Relaxed structures: GeBiTe3

In GeBiTe3, one Te atom in 18 was replaced by P or Se. All runs used one cell of 30 atoms, in which the atoms and the lattice relaxed.

GeBiTe3 (P-31m), relaxed in rVV10:
{"group": "P-31m", "cell": {"a": 7.529, "c": 7.226}, "sites": [["Bi", "2c", "1/3", "2/3", 0], ["Ge", "2e", 0, 0, 0.1713], ["Te", "6k", 0, 0.3369, 0.2808]]}

GeBiTe3 (P-31m), relaxed in r2SCAN+D3(BJ)-ATM:
{"group": "P-31m", "cell": {"a": 7.37, "c": 7.499}, "sites": [["Bi", "2c", "1/3", "2/3", 0], ["Ge", "2e", 0, 0, 0.1606], ["Te", "6k", 0, 0.3341, 0.267]]}

P substituting for Te in GeBiTe3 (P-31m), 1 in 18, relaxed in r2SCAN+D3(BJ):
30
Lattice="3.6679 -6.3523 -7.3659 -7.2112 0 -7.2998 3.6679 6.3523 -7.3659" pbc="T T T"
Ge 0.365 0 -20.853
Te 4.839 0 -16.754
Te -2.324 -4.23 -16.694
Te 1.292 -2.151 -16.719
Te -2.355 0 -16.705
Te 1.292 2.151 -16.719
Te -2.324 4.23 -16.694
Ge 0.115 0 -15.949
Bi 3.669 -2.116 -14.75
Bi 3.669 2.116 -14.75
Bi -3.535 -2.137 -14.668
Bi -3.535 2.137 -14.668
Bi -0.047 -4.397 -14.509
Bi -0.047 4.397 -14.509
Ge 0.086 0 -13.519
Te 2.545 0 -12.718
Te -1.147 -2.101 -12.622
Te -1.147 2.101 -12.622
Te 1.236 -2.111 -9.364
Te 1.236 2.111 -9.364
Te -2.456 0 -9.293
Ge 0.001 0 -8.526
Ge 0.04 0 -6.103
P -4.751 0 -5.504
Te 2.566 -4.272 -5.378
Te 2.51 0 -5.355
Te 2.566 4.272 -5.378
Te -1.165 -2.131 -5.291
Te -1.165 2.131 -5.291
Ge -0.034 0 -1.231

P substituting for Te in GeBiTe3 (P-31m), 1 in 18, relaxed in rVV10:
30
Lattice="3.7562 -6.4822 -7.2803 -7.3363 0 -7.1909 3.7562 6.4822 -7.2803" pbc="T T T"
Ge 0.428 0 -20.543
Te 1.336 -2.217 -16.569
Te -2.391 0 -16.556
Te 4.948 0 -16.617
Te 1.336 2.217 -16.569
Te -2.313 -4.31 -16.533
Te -2.313 4.31 -16.533
Ge 0.144 0 -15.801
Bi -0.014 -4.494 -14.292
Bi -0.014 4.494 -14.292
Ge 0.113 0 -13.313
Te 2.64 0 -12.513
Te -1.15 -2.157 -12.395
Te -1.15 2.157 -12.395
Te 1.28 -2.168 -9.316
Te 1.28 2.168 -9.316
Te -2.505 0 -9.216
Ge 0.016 0 -8.459
Bi 0.018 -4.327 -7.298
Bi 3.764 -2.178 -7.301
Bi 3.764 2.178 -7.301
Bi 0.018 4.327 -7.298
Ge 0.068 0 -5.98
Te 2.624 -4.346 -5.263
P -4.824 0 -5.339
Te 2.624 4.346 -5.263
Te -1.16 -2.193 -5.155
Te 2.603 0 -5.245
Te -1.16 2.193 -5.155
Ge -0.034 0 -1.255

P substituting for Te in GeBiTe3 (P-31m), 1 in 18, relaxed in r2SCAN+D3(BJ)-ATM:
30
Lattice="3.6863 -6.3594 -7.4176 -7.2064 0 -7.3307 3.6863 6.3594 -7.4176" pbc="T T T"
Ge 0.408 0 -20.989
Te 4.872 0 -16.853
Te -2.304 -4.236 -16.779
Te 1.318 -2.151 -16.81
Te -2.331 0 -16.791
Te 1.318 2.151 -16.81
Te -2.304 4.236 -16.779
Ge 0.142 0 -16.039
Bi -3.511 -2.138 -14.75
Bi 3.701 -2.117 -14.847
Bi -3.511 2.138 -14.75
Bi 3.701 2.117 -14.847
Bi -0.02 -4.403 -14.599
Bi -0.02 4.403 -14.599
Ge 0.114 0 -13.608
Te 2.576 0 -12.811
Te -1.118 -2.102 -12.709
Te -1.118 2.102 -12.709
Te 1.246 -2.112 -9.411
Te 1.246 2.112 -9.411
Te -2.447 0 -9.333
Ge 0.012 0 -8.57
Ge 0.056 0 -6.148
P -4.742 0 -5.543
Te 2.589 -4.277 -5.427
Te 2.527 0 -5.404
Te 2.589 4.277 -5.427
Te -1.149 -2.131 -5.333
Te -1.149 2.131 -5.333
Ge -0.036 0 -1.231

Se substituting for Te in GeBiTe3 (P-31m), 1 in 18, relaxed in r2SCAN+D3(BJ):
30
Lattice="3.6458 -6.3611 -7.4252 -7.3418 0 -7.4523 3.6458 6.3611 -7.4252" pbc="T T T"
Ge 0.043 0 -21.152
Te -2.474 -4.221 -16.915
Te -2.465 0 -16.885
Te -2.474 4.221 -16.915
Te 1.205 -2.139 -16.821
Te 4.817 0 -16.849
Te 1.205 2.139 -16.821
Ge -0.026 0 -16.039
Bi -0.068 -4.26 -14.865
Bi -0.068 4.26 -14.865
Bi 3.644 -2.122 -14.814
Bi 3.644 2.122 -14.814
Ge -0.037 0 -13.631
Te -1.273 -2.135 -12.853
Te -1.273 2.135 -12.853
Te 2.422 0 -12.823
Te 1.199 -2.132 -9.422
Te -2.478 0 -9.448
Te 1.199 2.132 -9.422
Ge -0.027 0 -8.626
Bi 3.647 -2.119 -7.43
Bi 3.647 2.119 -7.43
Ge -0.036 0 -6.219
Se -4.962 0 -5.664
Te 2.497 -4.253 -5.421
Te -1.277 -2.12 -5.419
Te 2.427 0 -5.43
Te -1.277 2.12 -5.419
Te 2.497 4.253 -5.421
Ge -0.002 0 -1.252

Se substituting for Te in GeBiTe3 (P-31m), 1 in 18, relaxed in rVV10:
30
Lattice="3.7131 -6.502 -7.2323 -7.5018 0 -7.2706 3.7131 6.502 -7.2323" pbc="T T T"
Ge 0.024 0 -20.549
Te -2.533 -4.306 -16.577
Te -2.546 0 -16.552
Te -2.533 4.306 -16.577
Te 1.236 -2.196 -16.474
Te 4.876 0 -16.474
Te 1.236 2.196 -16.474
Ge -0.035 0 -15.702
Bi -0.084 -4.355 -14.484
Bi -0.084 4.355 -14.484
Bi 3.703 -2.168 -14.408
Bi 3.703 2.168 -14.408
Ge -0.056 0 -13.228
Te -1.328 -2.201 -12.455
Te -1.328 2.201 -12.455
Te 2.475 0 -12.404
Te 1.215 -2.197 -9.263
Te -2.553 0 -9.294
Te 1.215 2.197 -9.263
Ge -0.037 0 -8.469
Bi 3.715 -2.165 -7.246
Bi 3.715 2.165 -7.246
Ge -0.049 0 -5.997
Se -5.051 0 -5.446
Te 2.538 -4.324 -5.199
Te -1.331 -2.178 -5.196
Te 2.489 0 -5.221
Te -1.331 2.178 -5.196
Te 2.538 4.324 -5.199
Ge -0.006 0 -1.279

Se substituting for Te in GeBiTe3 (P-31m), 1 in 18, relaxed in r2SCAN+D3(BJ)-ATM:
30
Lattice="3.6475 -6.3681 -7.4812 -7.3503 0 -7.511 3.6475 6.3681 -7.4812" pbc="T T T"
Ge 0.037 0 -21.322
Te -2.479 -4.227 -17.03
Te -2.47 0 -16.999
Te 4.82 0 -16.961
Te -2.479 4.227 -17.03
Te 1.202 -2.14 -16.936
Te 1.202 2.14 -16.936
Ge -0.03 0 -16.155
Bi -0.071 -4.265 -14.979
Bi -0.071 4.265 -14.979
Bi 3.643 -2.125 -14.927
Bi 3.643 2.125 -14.927
Ge -0.04 0 -13.745
Te -1.277 -2.135 -12.966
Te -1.277 2.135 -12.966
Te 2.419 0 -12.936
Te 1.199 -2.133 -9.479
Te -2.48 0 -9.506
Te 1.199 2.133 -9.479
Ge -0.028 0 -8.683
Bi 3.649 -2.122 -7.485
Bi 3.649 2.122 -7.485
Ge -0.037 0 -6.275
Se -4.97 0 -5.724
Te 2.498 -4.26 -5.477
Te -1.279 -2.12 -5.475
Te 2.426 0 -5.485
Te -1.279 2.12 -5.475
Te 2.498 4.26 -5.477
Ge -0.001 0 -1.252
